Relaxed structures: Fm-3m NdTe(100) on Fm-3m MgO(100)

4 cells of NdTe(100) on 9 of MgO(100), with [01-1] along [011]; the film is strained by −1.0% and −1.0% in the plane and +0.4% along its normal. The learned potential PET-MAD placed the film on the substrate, for up to three pairs of terminations. DFT then relaxed up to 6 Å on each side of the interface, with the rest of the substrate held and the rest of the film rigid, and the same atoms of each slab alone.

The interface (81 Mg, 16 Nd, 81 O and 16 Te atoms), relaxed in r2SCAN+rVV10:
194
Lattice="8.8772 0 0 0 8.8772 0 0 0 44.8" pbc="T T F"
Mg 2.956 0 7.316
Mg 5.915 0 7.316
Mg 8.875 0 7.316
O 1.477 1.479 7.3
O 4.436 1.479 7.3
O 7.396 1.479 7.3
Mg 2.956 2.959 7.316
Mg 5.915 2.959 7.316
Mg 8.875 2.959 7.316
O 1.477 4.438 7.3
O 4.436 4.438 7.3
O 7.396 4.438 7.3
Mg 2.956 5.918 7.316
Mg 5.915 5.918 7.316
Mg 8.875 5.918 7.316
O 1.477 7.397 7.3
O 4.436 7.397 7.3
O 7.396 7.397 7.3
O 2.956 -0.001 9.423
O 5.915 -0.001 9.423
O 8.874 -0.001 9.423
Mg 1.477 1.479 9.404
Mg 4.436 1.479 9.404
Mg 7.395 1.479 9.404
O 2.956 2.958 9.423
O 5.915 2.958 9.423
O 8.874 2.958 9.423
Mg 1.477 4.439 9.404
Mg 4.436 4.439 9.404
Mg 7.395 4.439 9.404
O 2.956 5.918 9.423
O 5.915 5.918 9.423
O 8.874 5.918 9.423
Mg 1.477 7.397 9.404
Mg 4.436 7.397 9.404
Mg 7.395 7.397 9.404
Mg 2.957 0 11.498
Mg 5.916 0 11.498
Mg 8.875 0 11.498
O 1.478 1.479 11.516
O 4.437 1.479 11.516
O 7.396 1.479 11.516
Mg 2.957 2.959 11.498
Mg 5.916 2.959 11.498
Mg 8.875 2.959 11.498
O 1.478 4.438 11.516
O 4.437 4.438 11.516
O 7.396 4.438 11.516
Mg 2.957 5.918 11.498
Mg 5.916 5.918 11.498
Mg 8.875 5.918 11.498
O 1.478 7.397 11.516
O 4.437 7.397 11.516
O 7.396 7.397 11.516
O 0 0 13.598
O 2.959 0 13.598
O 5.918 0 13.598
Mg 1.48 1.48 13.598
Mg 4.439 1.48 13.598
Mg 7.398 1.48 13.598
O 0 2.959 13.598
O 2.959 2.959 13.598
O 5.918 2.959 13.598
Mg 1.48 4.439 13.598
Mg 4.439 4.439 13.598
Mg 7.398 4.439 13.598
O 0 5.918 13.598
O 2.959 5.918 13.598
O 5.918 5.918 13.598
Mg 1.48 7.398 13.598
Mg 4.439 7.398 13.598
Mg 7.398 7.398 13.598
Mg 0 0 15.691
Mg 2.959 0 15.691
Mg 5.918 0 15.691
O 1.48 1.48 15.691
O 4.439 1.48 15.691
O 7.398 1.48 15.691
Mg 0 2.959 15.691
Mg 2.959 2.959 15.691
Mg 5.918 2.959 15.691
O 1.48 4.439 15.691
O 4.439 4.439 15.691
O 7.398 4.439 15.691
Mg 0 5.918 15.691
Mg 2.959 5.918 15.691
Mg 5.918 5.918 15.691
O 1.48 7.398 15.691
O 4.439 7.398 15.691
O 7.398 7.398 15.691
O 0 0 17.783
O 2.959 0 17.783
O 5.918 0 17.783
Mg 1.48 1.48 17.783
Mg 4.439 1.48 17.783
Mg 7.398 1.48 17.783
O 0 2.959 17.783
O 2.959 2.959 17.783
O 5.918 2.959 17.783
Mg 1.48 4.439 17.783
Mg 4.439 4.439 17.783
Mg 7.398 4.439 17.783
O 0 5.918 17.783
O 2.959 5.918 17.783
O 5.918 5.918 17.783
Mg 1.48 7.398 17.783
Mg 4.439 7.398 17.783
Mg 7.398 7.398 17.783
Mg 0.003 0.003 19.887
Mg 2.956 0.003 19.887
Mg 5.919 0.005 19.884
O 1.479 1.48 19.892
O 4.433 1.48 19.888
O 7.404 1.48 19.889
Mg 0.004 2.956 19.887
Mg 2.956 2.956 19.887
Mg 5.919 2.954 19.884
O 1.479 4.433 19.889
O 4.434 4.433 19.881
O 7.403 4.433 19.882
Mg 0.005 5.918 19.884
Mg 2.954 5.918 19.884
Mg 5.918 5.918 19.878
O 1.479 7.403 19.889
O 4.434 7.403 19.881
O 7.403 7.403 19.881
O 5.919 5.918 21.939
O 0.012 0.012 22.016
O 2.947 0.012 22.014
O 5.919 0.006 21.972
Mg 1.48 1.48 22.009
Mg 4.435 1.48 22.003
Mg 7.402 1.48 22.004
O 0.012 2.947 22.018
O 2.947 2.947 22.015
O 5.919 2.953 21.974
Mg 1.48 4.434 22.004
Mg 4.434 4.433 21.973
Mg 7.403 4.433 21.975
O 0.006 5.918 21.974
O 2.953 5.918 21.972
Mg 1.48 7.401 22.003
Mg 4.434 7.403 21.972
Mg 7.403 7.402 21.974
Mg 5.917 5.919 23.98
O 4.453 7.383 24.049
O 4.457 1.479 24.129
O 7.378 1.479 24.137
Mg 2.978 2.976 24.14
Mg 5.918 2.976 24.055
Mg 8.861 2.976 24.145
O 1.481 4.457 24.134
O 4.454 4.454 24.053
O 7.382 4.454 24.058
Mg 2.978 5.919 24.052
Mg 8.86 5.918 24.057
O 1.481 7.379 24.131
O 7.382 7.383 24.055
Mg 2.978 8.859 24.137
Mg 5.917 8.859 24.053
Mg 8.861 8.859 24.141
O 1.481 1.478 24.312
Te 3.744 3.681 27.295
Te 8.171 3.685 27.3
Te 3.749 8.108 27.294
Te 8.167 8.103 27.298
Nd 1.516 1.453 27.66
Nd 5.961 1.459 27.789
Nd 1.521 5.897 27.79
Nd 5.955 5.89 27.85
Nd 3.744 3.679 30.503
Nd 8.173 3.676 30.506
Nd 3.742 8.108 30.503
Nd 8.175 8.111 30.506
Te 1.521 1.456 30.759
Te 5.957 1.454 30.822
Te 1.519 5.892 30.822
Te 5.959 5.895 30.856
Te 3.738 3.674 33.749
Te 8.177 3.674 33.749
Te 3.738 8.112 33.749
Te 8.177 8.112 33.749
Nd 1.517 1.454 33.954
Nd 5.956 1.454 33.954
Nd 1.517 5.892 33.954
Nd 5.956 5.892 33.954
Nd 3.738 3.677 36.85
Nd 8.177 3.677 36.85
Nd 3.738 8.115 36.85
Nd 8.177 8.115 36.85
Te 1.518 1.456 37.33
Te 5.957 1.456 37.33
Te 1.518 5.895 37.33
Te 5.957 5.895 37.33

The strained slab of Fm-3m NdTe(100) alone (16 Nd and 16 Te atoms), relaxed in r2SCAN+rVV10:
32
Lattice="8.8772 0 0 0 8.8772 0 0 0 24" pbc="T T F"
Te 3.747 3.68 6.956
Te 8.186 3.68 6.956
Te 3.747 8.118 6.956
Te 8.186 8.118 6.956
Nd 1.528 1.46 7.583
Nd 5.966 1.46 7.583
Nd 1.528 5.899 7.583
Nd 5.966 5.899 7.583
Nd 3.747 3.679 10.207
Nd 8.186 3.679 10.207
Nd 3.747 8.117 10.207
Nd 8.186 8.117 10.207
Te 1.528 1.459 10.621
Te 5.967 1.459 10.621
Te 1.528 5.898 10.621
Te 5.967 5.898 10.621
Te 3.748 3.679 13.534
Te 8.187 3.679 13.534
Te 3.748 8.117 13.534
Te 8.187 8.117 13.534
Nd 1.527 1.459 13.738
Nd 5.966 1.459 13.738
Nd 1.527 5.897 13.738
Nd 5.966 5.897 13.738
Nd 3.748 3.682 16.635
Nd 8.187 3.682 16.635
Nd 3.748 8.12 16.635
Nd 8.187 8.12 16.635
Te 1.528 1.461 17.114
Te 5.967 1.461 17.114
Te 1.528 5.9 17.114
Te 5.967 5.9 17.114
